Relaxed point defects in SrCe2O4 (R-3m)

Each is one defect in a periodic cell, named by the atoms that it adds and removes. Nearby atoms may have rearranged, and its site needn't be the most stable one. Unless it was free, the lattice is the bulk crystal's, which may come from another functional.

One Sr vacancy (Ce28O56Sr13, net moment 0.5 μB), relaxed in r2SCAN:
97
Lattice="-1.9091 9.9198 0 9.5454 -3.3066 0 17.1816 -5.511 -18.0691" pbc="T T T"
Sr 19.077 -2.235 -18.061
Sr 17.163 1.131 -18.061
Sr 21.035 1.105 -18.061
O 22.945 -6.611 -16.624
O 20.985 -3.337 -16.624
O 15.254 0.03 -16.624
O 19.091 0.001 -16.602
O 17.188 -3.053 -16.49
O 22.688 -0.124 -16.49
O 17.402 3.177 -16.49
Ce 15.284 -4.414 -15.175
Ce 19.082 -4.414 -15.174
Ce 15.272 2.217 -15.174
Ce 22.911 -4.409 -15.112
Ce 17.194 -1.126 -15.107
Ce 21.016 -1.08 -15.107
Ce 19.066 2.207 -15.106
O 17.183 -5.511 -14.473
O 21.01 -5.494 -14.402
O 15.255 -2.205 -14.404
O 19.105 -2.217 -14.394
O 13.375 1.086 -14.403
O 17.164 1.099 -14.393
O 21.007 1.121 -14.394
O 15.289 -4.413 -12.679
O 19.08 -4.417 -12.675
O 15.269 2.22 -12.675
O 13.366 -1.102 -12.636
O 17.183 -1.114 -12.634
O 11.466 2.212 -12.633
O 19.082 2.209 -12.629
Ce 17.183 -5.51 -11.998
Ce 11.444 -2.192 -11.989
Ce 15.27 -2.221 -11.986
Ce 19.099 -2.212 -11.987
Ce 13.379 1.106 -11.987
Ce 17.168 1.101 -11.989
Ce 11.465 4.421 -11.987
O 13.386 -3.312 -10.461
O 17.179 -3.32 -10.456
O 11.444 -0.008 -10.459
O 15.273 0.017 -10.461
O 9.546 3.3 -10.451
O 13.372 3.318 -10.454
O 17.169 3.315 -10.465
Sr 15.278 -4.407 -9.019
Sr 9.543 -1.108 -9.033
Sr 13.367 -1.103 -9.031
Sr 7.637 2.205 -9.033
Sr 11.453 2.207 -9.036
Sr 15.277 2.212 -9.033
Sr 9.542 5.511 -9.047
O 7.651 -2.212 -7.601
O 11.448 -2.214 -7.612
O 15.273 -2.196 -7.616
O 9.547 1.086 -7.605
O 13.376 1.112 -7.607
O 7.641 4.423 -7.609
O 11.433 4.415 -7.605
Ce 13.355 -3.317 -6.079
Ce 7.652 0.002 -6.077
Ce 11.441 -0.002 -6.079
Ce 5.721 3.316 -6.08
Ce 9.55 3.324 -6.08
Ce 13.376 3.296 -6.077
Ce 7.637 6.613 -6.068
O 5.738 -1.106 -5.438
O 9.552 -1.117 -5.391
O 13.354 -1.108 -5.433
O 7.637 2.217 -5.432
O 11.455 2.205 -5.43
O 5.739 5.521 -5.391
O 9.531 5.516 -5.387
O 3.813 -0.017 -3.672
O 7.656 0.004 -3.673
O 11.445 0.017 -3.663
O 5.716 3.321 -3.672
O 9.566 3.308 -3.662
O 3.81 6.597 -3.664
O 7.636 6.614 -3.592
Ce 5.754 -1.103 -2.96
Ce 3.804 2.184 -2.959
Ce 7.626 2.229 -2.959
Ce 1.909 5.512 -2.954
Ce 9.548 -1.113 -2.892
Ce 5.737 5.517 -2.892
Ce 9.536 5.516 -2.891
O 7.416 -2.073 -1.575
O 2.133 1.229 -1.575
O 7.634 4.153 -1.575
O 5.729 1.102 -1.465
O 9.565 1.072 -1.442
O 3.836 4.441 -1.443
O 1.874 7.714 -1.442
Sr 3.784 -0.002 -0.004
Sr 7.656 -0.029 -0.005
Sr 5.743 3.338 -0.005
